Relaxed point defects in OsSSe (Pca21)

Each is one defect in a periodic cell, named by the atoms that it adds and removes. Nearby atoms may have rearranged, and its site needn't be the most stable one. Unless it was free, the lattice is the bulk crystal's, which may come from another functional.

One interstitial Se atom (Os16S16Se17, charge +6), loosely relaxed in r2SCAN:
49
Lattice="5.8095 -5.8128 -5.8082 5.8095 5.8128 -5.8082 5.8095 -5.8128 5.8082" pbc="T T T"
Os 8.76 1.557 -8.687
Os 11.514 -1.649 -8.553
Se 9.299 -0.641 -8.075
S 9.994 -3.029 -7.322
S 15.173 -3.629 -6.489
S 6.467 -2.199 -6.462
S 9.408 2.169 -6.481
S 6.472 3.611 -6.463
S 12.396 -2.115 -6.364
Os 11.574 -4.256 -5.767
Os 8.728 -1.553 -5.781
Se 7.672 -5.349 -5.057
Se 13.844 -5.029 -5.12
Se 9.309 -3.77 -5.147
Se 5.157 -0.8 -5.11
Se 10.964 -0.727 -5.05
Se 8.041 0.779 -5.123
S 5.178 2.064 -3.724
S 13.769 -7.971 -3.641
S 5.101 -3.627 -3.569
S 8.033 -8.03 -3.519
S 11.104 -3.609 -3.383
S 7.98 -2.074 -3.44
Os 11.658 -7.331 -2.88
Os 8.752 -4.299 -2.861
Os 8.757 1.496 -2.858
Os 5.837 -1.506 -2.85
Os 11.689 -1.484 -2.823
Se 9.393 -6.601 -2.204
Se 12.346 -5.091 -2.184
Se 6.445 -5.04 -2.178
Se 9.421 -0.751 -2.174
Se 3.571 -0.75 -2.187
Se 6.527 0.74 -2.215
S 6.449 -2.164 -0.659
S 9.372 -3.655 -0.634
Os 8.696 -7.325 0.036
Os 5.751 -4.295 0.032
Os 11.591 -4.33 -0.01
Os 8.632 -1.524 0.037
Os 11.497 -10.121 0.057
Os 2.816 -1.572 0.061
Se 8.008 -5.063 0.67
Se 5.127 -0.811 0.701
Se 10.851 -0.834 0.72
S 5.13 -3.649 2.25
S 8.066 -7.923 2.27
Os 8.778 -4.244 2.823
Se 6.501 -4.989 3.584

One interstitial Se atom (Os16S16Se17, charge +3, atomic moments summing to 0.9 μB), loosely relaxed in r2SCAN:
49
Lattice="5.8095 -5.8128 -5.8082 5.8095 5.8128 -5.8082 5.8095 -5.8128 5.8082" pbc="T T T"
Os 11.664 -1.538 -8.768
Se 9.423 -0.751 -8.146
S 9.432 -3.659 -6.61
S 15.182 -3.642 -6.534
S 12.288 -2.183 -6.541
S 9.352 2.131 -6.539
Os 8.711 -1.514 -5.989
Os 11.555 -4.3 -5.85
Se 8.009 -5.153 -5.201
Se 13.813 -5.046 -5.179
Se 10.929 -0.814 -5.199
Se 8.05 0.751 -5.194
Se 7.594 -2.595 -4.349
S 13.833 -8.003 -3.618
S 5.04 -3.679 -3.614
S 10.935 -3.644 -3.618
S 5.144 2.142 -3.631
Os 11.623 -7.329 -2.957
Os 14.538 -4.317 -2.955
Os 8.756 1.531 -2.95
Os 8.742 -4.305 -2.859
Os 5.819 -1.518 -2.869
Os 11.696 -1.535 -2.944
Os 2.957 1.501 -2.944
Se 9.377 -6.62 -2.265
Se 12.283 -5.051 -2.276
Se 3.566 -0.784 -2.272
Se 6.489 0.781 -2.255
Se 6.458 -5.079 -2.244
S 8.071 -2.149 -2.217
Se 9.659 -0.556 -2.192
S 12.246 -7.987 -0.879
S 12.305 -2.214 -0.745
S 9.448 -3.762 -0.599
S 6.29 -2.18 -0.539
Os 11.559 -10.131 -0.05
Os 8.656 -7.342 -0.025
Os 5.722 -4.326 -0.009
Os 11.582 -4.344 -0.014
Os 2.83 -1.55 -0.045
Os 8.645 -1.548 0.011
Se 10.902 -6.595 0.64
Se 10.936 -0.794 0.647
Se 7.986 -5.082 0.661
Se 5.035 -0.722 0.678
S 8.027 -8.015 2.157
S 5.112 -3.645 2.17
S 2.202 -2.186 2.163
Se 6.532 -5.037 3.54

One interstitial Se atom (Os16S16Se17, charge +5, atomic moments summing to 0.9 μB), loosely relaxed in r2SCAN:
49
Lattice="5.8095 -5.8128 -5.8082 5.8095 5.8128 -5.8082 5.8095 -5.8128 5.8082" pbc="T T T"
Os 8.759 1.556 -8.687
Os 11.542 -1.629 -8.586
Se 9.317 -0.642 -8.057
S 9.97 -3.045 -7.317
S 15.186 -3.63 -6.492
S 6.465 -2.197 -6.46
S 9.405 2.17 -6.481
S 6.476 3.616 -6.464
S 12.396 -2.138 -6.386
Os 11.606 -4.284 -5.755
Os 8.7 -1.525 -5.768
Se 9.311 -3.761 -5.157
Se 13.848 -5.033 -5.116
Se 5.148 -0.795 -5.111
Se 10.96 -0.739 -5.061
Se 8.038 0.789 -5.119
Se 7.67 -5.348 -5.025
S 5.175 2.076 -3.722
S 13.777 -7.967 -3.639
S 5.095 -3.623 -3.571
S 8.031 -8.029 -3.526
S 7.975 -2.074 -3.452
S 11.105 -3.619 -3.391
Os 11.654 -7.336 -2.878
Os 8.748 -4.298 -2.861
Os 8.754 1.498 -2.86
Os 5.834 -1.507 -2.848
Os 11.689 -1.489 -2.828
Se 9.393 -6.598 -2.202
Se 12.348 -5.094 -2.18
Se 6.447 -5.044 -2.174
Se 9.423 -0.753 -2.176
Se 3.569 -0.747 -2.185
Se 6.525 0.742 -2.207
S 6.451 -2.167 -0.659
S 9.37 -3.654 -0.636
Os 8.693 -7.322 0.034
Os 5.753 -4.301 0.031
Os 11.59 -4.322 -0.006
Os 8.634 -1.523 0.032
Os 11.496 -10.124 0.057
Os 2.823 -1.569 0.057
Se 8.005 -5.066 0.67
Se 5.126 -0.808 0.707
Se 10.849 -0.83 0.722
S 5.127 -3.649 2.25
S 8.065 -7.926 2.264
Os 8.779 -4.243 2.829
Se 6.499 -4.99 3.59

One interstitial S atom (Os16S17Se16, charge +2), loosely relaxed in r2SCAN:
49
Lattice="5.8095 -5.8128 -5.8082 5.8095 5.8128 -5.8082 5.8095 -5.8128 5.8082" pbc="T T T"
Os 11.67 -1.537 -8.753
Se 9.415 -0.761 -8.125
S 9.416 -3.67 -6.597
S 15.181 -3.647 -6.531
S 12.285 -2.184 -6.534
S 9.363 2.138 -6.532
Os 8.688 -1.528 -5.957
Os 11.556 -4.303 -5.854
Se 7.998 -5.128 -5.205
Se 13.812 -5.049 -5.163
Se 10.925 -0.803 -5.187
Se 8.042 0.754 -5.187
S 7.693 -2.523 -4.315
S 5.065 -3.679 -3.639
S 10.935 -3.649 -3.631
S 5.142 2.146 -3.629
Os 8.754 1.528 -2.952
Os 11.623 -7.333 -2.934
Os 8.74 -4.319 -2.91
Os 14.544 -4.313 -2.947
Os 5.808 -1.525 -2.906
Os 11.683 -1.536 -2.945
Os 2.958 1.497 -2.939
S 8.032 -2.176 -2.364
Se 9.377 -6.612 -2.26
Se 6.462 -5.071 -2.252
Se 12.288 -5.055 -2.267
Se 3.569 -0.784 -2.27
Se 6.488 0.777 -2.263
Se 9.623 -0.58 -2.148
S 12.255 -8.013 -0.853
S 12.301 -2.209 -0.735
S 9.435 -3.72 -0.609
S 6.34 -2.158 -0.543
Os 11.554 -10.144 -0.059
Os 8.655 -7.345 -0.024
Os 5.738 -4.312 -0.012
Os 11.576 -4.34 -0.016
Os 2.832 -1.544 -0.044
Os 8.667 -1.525 0.064
Se 10.911 -6.603 0.637
Se 7.997 -5.076 0.656
Se 10.936 -0.796 0.661
Se 5.045 -0.734 0.68
S 8.019 -8.018 2.16
S 5.112 -3.647 2.172
S 2.204 -2.184 2.166
S 8.017 -2.193 2.183
Se 6.524 -5.048 3.533

One interstitial S atom (Os16S17Se16, charge +4), loosely relaxed in r2SCAN:
49
Lattice="5.8095 -5.8128 -5.8082 5.8095 5.8128 -5.8082 5.8095 -5.8128 5.8082" pbc="T T T"
Os 11.665 -1.517 -8.688
Os 8.758 1.525 -8.689
Se 9.408 -0.702 -8.037
S 9.748 -3.254 -7.187
S 15.181 -3.631 -6.488
S 6.467 -2.184 -6.452
S 12.345 -2.147 -6.462
S 9.398 2.154 -6.487
S 6.477 3.632 -6.47
Os 11.555 -4.29 -5.718
Os 8.691 -1.579 -5.709
Se 7.756 -5.266 -5.082
Se 13.827 -5.045 -5.113
S 9.358 -3.701 -5.084
Se 5.127 -0.778 -5.108
Se 10.963 -0.758 -5.092
Se 8.037 0.786 -5.112
S 5.171 2.158 -3.673
S 8.043 -7.998 -3.555
S 13.799 -7.971 -3.615
S 5.104 -3.62 -3.574
S 11.113 -3.627 -3.383
S 7.966 -2.067 -3.45
Os 11.667 -7.338 -2.871
Os 8.785 -4.262 -2.884
Os 5.826 -1.492 -2.854
Os 8.749 1.506 -2.862
Os 11.683 -1.499 -2.849
Se 9.402 -6.593 -2.214
Se 12.367 -5.104 -2.159
Se 6.485 -5.038 -2.197
Se 3.557 -0.779 -2.21
Se 9.416 -0.745 -2.18
Se 6.495 0.768 -2.208
S 6.455 -2.158 -0.658
S 9.384 -3.644 -0.632
Os 11.521 -10.105 0.044
Os 8.679 -7.328 0.025
Os 5.758 -4.293 0.013
Os 11.585 -4.317 0.008
Os 2.842 -1.55 0.036
Os 8.645 -1.526 0.028
Se 7.999 -5.068 0.648
Se 5.116 -0.8 0.716
Se 10.884 -0.797 0.708
S 8.055 -7.956 2.244
S 5.118 -3.647 2.24
Os 8.716 -4.299 2.854
Se 6.47 -5.012 3.579

One interstitial S atom (Os16S17Se16, charge +3, atomic moments summing to 0.9 μB), loosely relaxed in r2SCAN:
49
Lattice="5.8095 -5.8128 -5.8082 5.8095 5.8128 -5.8082 5.8095 -5.8128 5.8082" pbc="T T T"
Os 11.661 -1.538 -8.762
Se 9.413 -0.762 -8.129
S 9.419 -3.671 -6.592
S 15.178 -3.644 -6.532
S 12.282 -2.185 -6.539
S 9.355 2.134 -6.535
Os 8.692 -1.53 -5.946
Os 11.553 -4.305 -5.845
Se 7.996 -5.121 -5.205
Se 13.813 -5.049 -5.179
Se 10.929 -0.811 -5.192
Se 8.045 0.757 -5.188
S 7.686 -2.533 -4.312
S 5.067 -3.681 -3.632
S 10.937 -3.645 -3.62
S 5.142 2.143 -3.629
Os 14.544 -4.318 -2.951
Os 11.627 -7.328 -2.945
Os 8.73 -4.285 -2.888
Os 5.838 -1.532 -2.896
Os 11.699 -1.537 -2.942
Os 2.957 1.498 -2.944
Os 8.752 1.535 -2.948
Se 9.373 -6.612 -2.265
Se 6.453 -5.07 -2.253
Se 12.286 -5.053 -2.271
S 8.058 -2.147 -2.294
Se 3.579 -0.787 -2.274
Se 6.485 0.781 -2.258
Se 9.653 -0.559 -2.185
S 12.248 -8.006 -0.839
S 12.302 -2.212 -0.74
S 9.44 -3.75 -0.609
S 6.308 -2.183 -0.545
Os 11.549 -10.139 -0.054
Os 8.652 -7.342 -0.025
Os 5.725 -4.323 -0.01
Os 11.581 -4.342 -0.016
Os 8.64 -1.552 0.007
Os 2.833 -1.54 -0.042
Se 10.912 -6.605 0.632
Se 10.931 -0.797 0.649
Se 7.99 -5.081 0.655
Se 5.044 -0.732 0.682
S 8.032 -8.02 2.157
S 5.113 -3.646 2.175
S 2.201 -2.177 2.163
S 8.019 -2.195 2.193
Se 6.528 -5.04 3.539

Os in place of one Se atom (Os17S16Se15, charge +2), loosely relaxed in r2SCAN:
48
Lattice="5.8095 -5.8128 -5.8082 5.8095 5.8128 -5.8082 5.8095 -5.8128 5.8082" pbc="T T T"
Os 11.656 -1.51 -8.698
Os 8.759 1.505 -8.7
Se 9.399 -0.77 -8.049
S 15.23 -3.666 -6.476
S 9.397 -3.641 -6.49
S 12.3 -2.163 -6.488
S 9.397 2.173 -6.486
S 6.49 3.648 -6.467
Os 11.588 -4.291 -5.797
Os 8.672 -1.503 -5.837
Se 8.033 0.784 -5.154
Se 8.048 -5.025 -5.13
Se 13.842 -5.027 -5.126
Se 10.93 -0.757 -5.142
Se 5.152 5.07 -5.124
S 13.828 -7.99 -3.575
S 8.037 -7.948 -3.593
S 10.953 -3.669 -3.588
S 5.135 -3.639 -3.582
S 7.992 -2.163 -3.638
S 5.138 2.179 -3.584
Os 11.649 -7.329 -2.896
Os 8.788 -4.314 -2.873
Os 5.821 -1.504 -2.901
Os 2.954 1.507 -2.892
Os 11.562 -1.481 -2.838
Os 8.819 1.37 -2.842
Os 9.303 -0.916 -2.318
Se 9.408 -6.59 -2.219
Se 6.505 -5.032 -2.217
Se 12.308 -5.032 -2.219
Se 3.574 -0.772 -2.232
Se 6.485 0.766 -2.211
S 12.296 -7.965 -0.688
S 9.421 -3.672 -0.686
S 6.467 -2.168 -0.681
Os 8.716 -1.477 -0.092
Os 11.591 -10.091 0.025
Os 8.671 -7.329 -0.002
Os 5.773 -4.291 0.02
Os 11.58 -4.281 0.016
Os 2.86 -1.515 0.001
Se 10.932 -6.579 0.676
Se 8.032 -5.034 0.68
Se 5.13 -0.77 0.678
S 8.048 -7.993 2.201
S 5.151 -3.652 2.225
Se 6.501 -5.016 3.61

Os in place of one Se atom (Os17S16Se15, charge +4), loosely relaxed in r2SCAN:
48
Lattice="5.8095 -5.8128 -5.8082 5.8095 5.8128 -5.8082 5.8095 -5.8128 5.8082" pbc="T T T"
Os 11.662 -1.51 -8.694
Os 8.761 1.506 -8.697
Se 9.39 -0.782 -8.055
S 15.226 -3.657 -6.464
S 9.399 -3.647 -6.482
S 12.306 -2.163 -6.48
S 9.392 2.164 -6.48
S 6.486 3.647 -6.474
Os 11.588 -4.292 -5.792
Os 8.667 -1.51 -5.782
Se 8.052 -5.042 -5.145
Se 13.845 -5.027 -5.127
Se 10.951 -0.749 -5.15
Se 8.03 0.792 -5.143
Se 5.152 5.062 -5.122
S 7.956 -2.225 -3.688
S 13.831 -7.985 -3.568
S 8.033 -7.937 -3.596
S 10.957 -3.667 -3.597
S 5.133 -3.649 -3.565
S 5.135 2.171 -3.582
Os 11.66 -7.329 -2.892
Os 8.783 -4.266 -2.89
Os 5.892 -1.518 -2.892
Os 2.957 1.505 -2.891
Os 11.527 -1.467 -2.834
Os 8.822 1.379 -2.83
Os 9.266 -0.918 -2.355
Se 9.407 -6.577 -2.221
Se 6.492 -5.036 -2.21
Se 12.311 -5.029 -2.218
Se 3.566 -0.781 -2.242
Se 6.484 0.787 -2.201
S 12.292 -7.961 -0.699
S 9.429 -3.683 -0.677
S 6.465 -2.173 -0.669
Os 8.726 -1.474 -0.129
Os 11.59 -10.091 0.024
Os 8.675 -7.323 0.007
Os 5.772 -4.289 0.021
Os 11.58 -4.28 0.015
Os 2.865 -1.513 0.002
Se 10.938 -6.576 0.679
Se 8.03 -5.03 0.684
Se 5.132 -0.769 0.68
S 8.06 -7.993 2.201
S 5.153 -3.641 2.223
Se 6.496 -5.012 3.599

Os in place of one Se atom (Os17S16Se15, charge +3, atomic moments summing to 1 μB), loosely relaxed in r2SCAN:
48
Lattice="5.8095 -5.8128 -5.8082 5.8095 5.8128 -5.8082 5.8095 -5.8128 5.8082" pbc="T T T"
Os 11.659 -1.511 -8.698
Os 8.763 1.503 -8.698
Se 9.393 -0.778 -8.052
S 15.229 -3.661 -6.469
S 9.399 -3.645 -6.487
S 12.302 -2.162 -6.483
S 9.397 2.167 -6.482
S 6.488 3.647 -6.47
Os 11.589 -4.29 -5.793
Os 8.672 -1.507 -5.813
Se 8.052 -5.033 -5.137
Se 13.844 -5.026 -5.125
Se 10.94 -0.752 -5.145
Se 8.033 0.786 -5.149
Se 5.151 5.066 -5.124
S 7.977 -2.192 -3.662
S 13.828 -7.987 -3.574
S 8.035 -7.943 -3.596
S 10.951 -3.669 -3.591
S 5.136 -3.642 -3.573
S 5.136 2.174 -3.585
Os 11.654 -7.329 -2.894
Os 8.78 -4.293 -2.879
Os 5.856 -1.509 -2.894
Os 2.955 1.507 -2.892
Os 11.544 -1.475 -2.835
Os 8.82 1.375 -2.835
Os 9.286 -0.916 -2.336
Se 9.407 -6.584 -2.22
Se 6.495 -5.035 -2.213
Se 12.31 -5.03 -2.219
Se 3.567 -0.776 -2.239
Se 6.485 0.778 -2.205
S 12.295 -7.963 -0.693
S 9.425 -3.676 -0.682
S 6.464 -2.169 -0.675
Os 8.718 -1.474 -0.112
Os 11.592 -10.091 0.025
Os 8.672 -7.326 0.003
Os 5.777 -4.29 0.023
Os 11.58 -4.281 0.016
Os 2.864 -1.516 0
Se 10.934 -6.578 0.677
Se 8.033 -5.032 0.681
Se 5.13 -0.767 0.68
S 8.054 -7.996 2.202
S 5.151 -3.647 2.224
Se 6.497 -5.014 3.604

Os in place of one S atom (Os17S15Se16, charge +2), relaxed in r2SCAN:
48
Lattice="5.8095 -5.8128 -5.8082 5.8095 5.8128 -5.8082 5.8095 -5.8128 5.8082" pbc="T T T"
Os 11.685 -1.52 -8.702
Os 8.756 1.527 -8.715
Se 9.427 -0.749 -8.06
S 9.404 -3.658 -6.511
S 15.185 -3.651 -6.493
S 12.295 -2.174 -6.492
S 9.391 2.171 -6.497
S 6.498 3.636 -6.491
Os 11.566 -4.302 -5.804
Os 8.636 -1.556 -5.768
Se 8.008 -5.035 -5.148
Se 13.834 -5.046 -5.131
Se 10.955 -0.783 -5.14
Se 8.02 0.796 -5.143
Se 5.131 5.018 -5.118
S 8.031 -7.984 -3.592
S 13.854 -7.98 -3.576
S 5.108 -3.671 -3.622
S 10.964 -3.641 -3.601
S 5.133 2.161 -3.592
Os 8.127 -2.023 -3.505
Os 11.67 -7.335 -2.898
Os 8.719 -4.206 -2.93
Os 5.889 -1.547 -2.929
Os 11.716 -1.532 -2.889
Os 2.949 1.528 -2.898
Os 8.745 1.542 -2.913
Se 9.398 -6.634 -2.221
Se 12.302 -5.052 -2.227
Se 6.483 -5.041 -2.224
Se 3.569 -0.754 -2.207
Se 6.481 0.789 -2.23
Se 9.497 -0.718 -2.137
S 12.267 -8.016 -0.706
S 9.395 -3.663 -0.652
S 6.482 -2.185 -0.659
Os 11.557 -10.132 -0.007
Os 8.669 -7.331 0.018
Os 5.756 -4.306 -0.001
Os 11.572 -4.312 0.005
Os 2.858 -1.517 0.023
Os 8.664 -1.533 0.053
Se 10.922 -6.585 0.66
Se 8.021 -5.047 0.677
Se 5.122 -0.777 0.68
S 8.047 -7.979 2.222
S 5.125 -3.647 2.21
Se 6.505 -5.041 3.571

Os in place of one S atom (Os17S15Se16, charge +4), loosely relaxed in r2SCAN:
48
Lattice="5.8095 -5.8128 -5.8082 5.8095 5.8128 -5.8082 5.8095 -5.8128 5.8082" pbc="T T T"
Os 11.662 -1.528 -8.701
Os 8.723 1.505 -8.697
Se 9.393 -0.772 -8.075
S 9.44 -3.675 -6.547
S 15.199 -3.651 -6.452
S 12.288 -2.18 -6.488
S 9.369 2.135 -6.474
Os 11.568 -4.305 -5.813
Os 8.66 -1.539 -5.77
Os 5.851 -4.211 -5.706
Se 8.092 -5.121 -5.178
Se 13.831 -5.043 -5.129
Se 10.935 -0.771 -5.134
Se 8.015 0.776 -5.113
Se 5.154 5.038 -5.115
Os 7.484 -2.705 -4.138
S 8.029 -7.99 -3.59
S 13.857 -7.978 -3.599
S 10.943 -3.638 -3.605
S 5.139 2.155 -3.595
S 5.034 -3.688 -3.525
Os 11.644 -7.33 -2.918
Os 8.731 -4.244 -2.905
Os 5.884 -1.535 -2.912
Os 11.623 -1.512 -2.884
Os 2.954 1.519 -2.906
Os 8.783 1.471 -2.874
Se 9.374 -6.658 -2.237
Se 6.463 -5.083 -2.179
Se 12.267 -5.033 -2.237
Se 3.552 -0.771 -2.232
Se 9.453 -0.731 -2.173
Se 6.497 0.772 -2.223
S 12.249 -7.92 -0.771
S 9.399 -3.654 -0.685
S 6.484 -2.191 -0.668
S 12.288 -2.169 -0.68
Os 8.66 -7.334 0.016
Os 5.757 -4.312 0.012
Os 11.56 -4.293 0.005
Os 2.858 -1.553 0
Os 8.67 -1.516 -0.038
Se 10.882 -6.543 0.654
Se 8.016 -5.039 0.672
Se 5.129 -0.789 0.654
S 8.017 -7.979 2.233
S 5.133 -3.656 2.229
Se 6.507 -5.013 3.581

Os in place of one S atom (Os17S15Se16, charge -2), loosely relaxed in r2SCAN:
48
Lattice="5.8095 -5.8128 -5.8082 5.8095 5.8128 -5.8082 5.8095 -5.8128 5.8082" pbc="T T T"
Os 11.672 -1.515 -8.714
Os 8.765 1.532 -8.713
Se 9.442 -0.735 -8.054
S 9.428 -3.624 -6.541
S 15.218 -3.638 -6.516
S 12.321 -2.187 -6.52
S 9.412 2.188 -6.511
S 6.512 3.624 -6.505
Os 11.573 -4.293 -5.805
Os 8.692 -1.523 -5.82
Se 7.995 -5.062 -5.09
Se 13.816 -5.062 -5.108
Se 10.934 -0.762 -5.119
Se 8.012 0.755 -5.113
S 8.028 -7.99 -3.596
S 5.101 -3.641 -3.612
S 10.933 -3.633 -3.605
Os 8.031 -2.083 -3.572
S 5.112 2.184 -3.609
Os 11.673 -7.346 -2.892
Os 8.794 -4.295 -2.88
Os 5.846 -1.525 -2.888
Os 11.696 -1.534 -2.896
Os 2.945 1.527 -2.897
Os 8.775 1.537 -2.891
Se 9.422 -6.599 -2.205
Se 6.526 -5.054 -2.201
Se 12.328 -5.062 -2.211
Se 9.398 -0.765 -2.209
Se 3.574 -0.73 -2.176
Se 6.51 0.773 -2.202
S 12.314 -8.001 -0.713
S 9.427 -3.645 -0.695
S 6.502 -2.19 -0.7
Os 11.565 -10.105 0.015
Os 8.668 -7.344 0.011
Os 5.764 -4.295 0.009
Os 11.576 -4.3 0.004
Os 2.849 -1.517 0.021
Os 8.663 -1.533 0.046
Se 10.901 -6.562 0.69
Se 8.005 -5.066 0.698
Se 5.094 -0.753 0.705
Se 10.915 -0.767 0.693
S 8.014 -7.988 2.202
S 5.112 -3.633 2.204
S 8.024 -2.197 2.186
Se 6.514 -5.06 3.601

Os in place of one S atom (Os17S15Se16, charge +1, atomic moments summing to 0.9 μB), loosely relaxed in r2SCAN:
48
Lattice="5.8095 -5.8128 -5.8082 5.8095 5.8128 -5.8082 5.8095 -5.8128 5.8082" pbc="T T T"
Os 11.679 -1.516 -8.71
Os 8.759 1.527 -8.712
Se 9.429 -0.745 -8.063
S 9.401 -3.659 -6.511
S 15.194 -3.65 -6.497
S 12.3 -2.175 -6.495
S 9.394 2.169 -6.496
S 6.494 3.635 -6.493
Os 11.568 -4.301 -5.801
Os 8.659 -1.546 -5.79
Se 8.012 -5.034 -5.131
Se 13.833 -5.047 -5.127
Se 10.956 -0.779 -5.139
Se 8.017 0.777 -5.131
Se 5.126 5.029 -5.124
S 8.03 -7.983 -3.597
S 13.85 -7.981 -3.586
S 5.105 -3.66 -3.617
S 10.955 -3.642 -3.593
S 5.13 2.167 -3.593
Os 8.088 -2.036 -3.543
Os 11.67 -7.338 -2.898
Os 8.745 -4.251 -2.89
Os 5.865 -1.542 -2.903
Os 11.715 -1.533 -2.889
Os 2.947 1.529 -2.895
Os 8.755 1.546 -2.899
Se 9.399 -6.619 -2.223
Se 12.305 -5.052 -2.224
Se 6.498 -5.045 -2.224
Se 3.564 -0.751 -2.206
Se 9.47 -0.729 -2.176
Se 6.488 0.787 -2.222
S 12.28 -8.006 -0.711
S 9.401 -3.656 -0.664
S 6.485 -2.187 -0.663
Os 11.566 -10.118 -0.002
Os 8.674 -7.333 0.015
Os 5.76 -4.306 0.002
Os 11.569 -4.31 0.01
Os 2.852 -1.515 0.02
Os 8.665 -1.536 0.047
Se 10.931 -6.588 0.674
Se 8.024 -5.049 0.68
Se 5.116 -0.775 0.683
S 8.037 -7.983 2.213
S 5.124 -3.645 2.21
Se 6.504 -5.043 3.578

Os in place of one S atom (Os17S15Se16, charge +3, atomic moments summing to 0.9 μB), loosely relaxed in r2SCAN:
48
Lattice="5.8095 -5.8128 -5.8082 5.8095 5.8128 -5.8082 5.8095 -5.8128 5.8082" pbc="T T T"
Os 11.666 -1.522 -8.706
Os 8.732 1.508 -8.702
Se 9.396 -0.771 -8.079
S 9.443 -3.669 -6.544
S 15.2 -3.659 -6.474
S 12.293 -2.178 -6.492
S 9.374 2.142 -6.478
Os 11.573 -4.304 -5.81
Os 8.672 -1.528 -5.784
Os 5.852 -4.21 -5.707
Se 8.088 -5.109 -5.165
Se 13.84 -5.052 -5.134
Se 10.945 -0.775 -5.132
Se 8.016 0.779 -5.117
Se 5.139 5.038 -5.131
Os 7.528 -2.664 -4.094
S 8.03 -7.997 -3.588
S 13.856 -7.982 -3.602
S 10.951 -3.632 -3.598
S 5.134 2.162 -3.594
S 5.047 -3.677 -3.528
Os 11.649 -7.331 -2.912
Os 8.746 -4.252 -2.89
Os 5.875 -1.522 -2.894
Os 11.649 -1.527 -2.897
Os 2.95 1.518 -2.897
Os 8.762 1.498 -2.895
Se 9.346 -0.828 -2.277
Se 9.378 -6.647 -2.235
Se 6.468 -5.08 -2.176
Se 12.277 -5.037 -2.235
Se 3.549 -0.772 -2.228
Se 6.494 0.783 -2.222
S 12.26 -7.924 -0.761
S 9.396 -3.651 -0.669
S 6.491 -2.186 -0.663
S 12.286 -2.165 -0.689
Os 8.665 -7.334 0.017
Os 5.759 -4.312 0.017
Os 11.558 -4.292 0.006
Os 2.858 -1.548 0.007
Os 8.659 -1.533 -0.009
Se 10.886 -6.543 0.66
Se 8.016 -5.046 0.682
Se 5.128 -0.786 0.661
S 8.017 -7.979 2.23
S 5.119 -3.655 2.233
Se 6.491 -5.029 3.585

Os in place of one S atom (Os17S15Se16, charge -1, atomic moments summing to 1.1 μB), loosely relaxed in r2SCAN:
48
Lattice="5.8095 -5.8128 -5.8082 5.8095 5.8128 -5.8082 5.8095 -5.8128 5.8082" pbc="T T T"
Os 11.674 -1.516 -8.718
Os 8.765 1.527 -8.717
Se 9.437 -0.739 -8.063
S 9.414 -3.632 -6.521
S 15.21 -3.642 -6.509
S 12.311 -2.183 -6.511
S 9.41 2.183 -6.515
Os 11.567 -4.295 -5.804
Os 8.664 -1.523 -5.811
Se 7.996 -5.057 -5.113
Se 13.816 -5.057 -5.111
Se 10.939 -0.766 -5.129
Se 8.006 0.763 -5.115
S 8.022 -7.994 -3.603
S 13.84 -7.996 -3.61
S 5.107 -3.643 -3.615
S 10.942 -3.632 -3.604
S 5.116 2.177 -3.604
Os 8.081 -2.087 -3.548
Os 11.676 -7.346 -2.897
Os 8.784 -4.29 -2.888
Os 5.853 -1.519 -2.898
Os 11.705 -1.526 -2.898
Os 2.944 1.533 -2.891
Os 8.764 1.543 -2.891
Se 9.421 -6.616 -2.201
Se 6.519 -5.056 -2.208
Se 12.322 -5.06 -2.211
Se 3.577 -0.735 -2.187
Se 9.439 -0.747 -2.18
Se 6.505 0.776 -2.207
S 12.3 -8.001 -0.715
S 9.422 -3.646 -0.684
S 6.496 -2.188 -0.689
S 12.313 -2.187 -0.697
Os 11.566 -10.109 0.006
Os 8.662 -7.344 0.015
Os 5.762 -4.297 0.007
Os 11.573 -4.301 0.007
Os 2.848 -1.522 0.018
Os 8.667 -1.53 0.047
Se 10.902 -6.567 0.688
Se 8.009 -5.062 0.695
Se 5.096 -0.761 0.698
Se 10.923 -0.773 0.69
S 8.021 -7.989 2.205
S 5.114 -3.636 2.204
Se 6.51 -5.052 3.591

Se in place of one Os atom (Os15S16Se17, charge +4, atomic moments summing to 1.8 μB), loosely relaxed in r2SCAN:
48
Lattice="5.8095 -5.8128 -5.8082 5.8095 5.8128 -5.8082 5.8095 -5.8128 5.8082" pbc="T T T"
Os 11.675 -1.526 -8.705
Os 8.75 1.517 -8.709
Se 9.4 -0.774 -8.042
S 9.202 -3.575 -6.564
S 12.386 -1.946 -6.593
S 15.217 -3.652 -6.502
S 9.396 2.155 -6.503
S 6.492 3.638 -6.48
Se 11.58 -4.312 -5.777
Os 8.675 -1.511 -5.803
Se 13.995 -5.111 -5.083
Se 8.031 -5.037 -5.124
Se 10.926 -0.787 -5.114
Se 8.048 0.791 -5.144
Se 5.151 5.033 -5.146
S 8.059 -7.98 -3.589
S 13.853 -7.981 -3.578
S 5.128 -3.647 -3.59
S 8.039 -2.159 -3.587
S 5.141 2.161 -3.588
S 10.871 -3.604 -3.402
Os 11.664 -7.331 -2.885
Os 8.746 -4.292 -2.892
Os 5.857 -1.511 -2.897
Os 11.665 -1.534 -2.889
Os 2.956 1.515 -2.885
Os 8.776 1.514 -2.885
Se 6.57 0.72 -2.352
Se 9.394 -6.585 -2.231
Se 6.475 -5.002 -2.249
Se 12.3 -5.042 -2.217
Se 3.592 -0.776 -2.231
Se 9.404 -0.787 -2.226
S 12.264 -7.975 -0.67
S 9.382 -3.668 -0.655
S 6.512 -2.182 -0.711
Os 11.568 -10.106 0.005
Os 8.659 -7.34 0.001
Os 5.762 -4.303 0.01
Os 11.577 -4.295 0.024
Os 2.88 -1.514 0.01
Os 8.665 -1.535 0.007
Se 10.937 -6.578 0.676
Se 8.025 -5.038 0.686
Se 5.098 -0.984 0.735
S 8.038 -7.982 2.229
S 5.146 -3.687 2.232
Se 6.492 -5.041 3.579
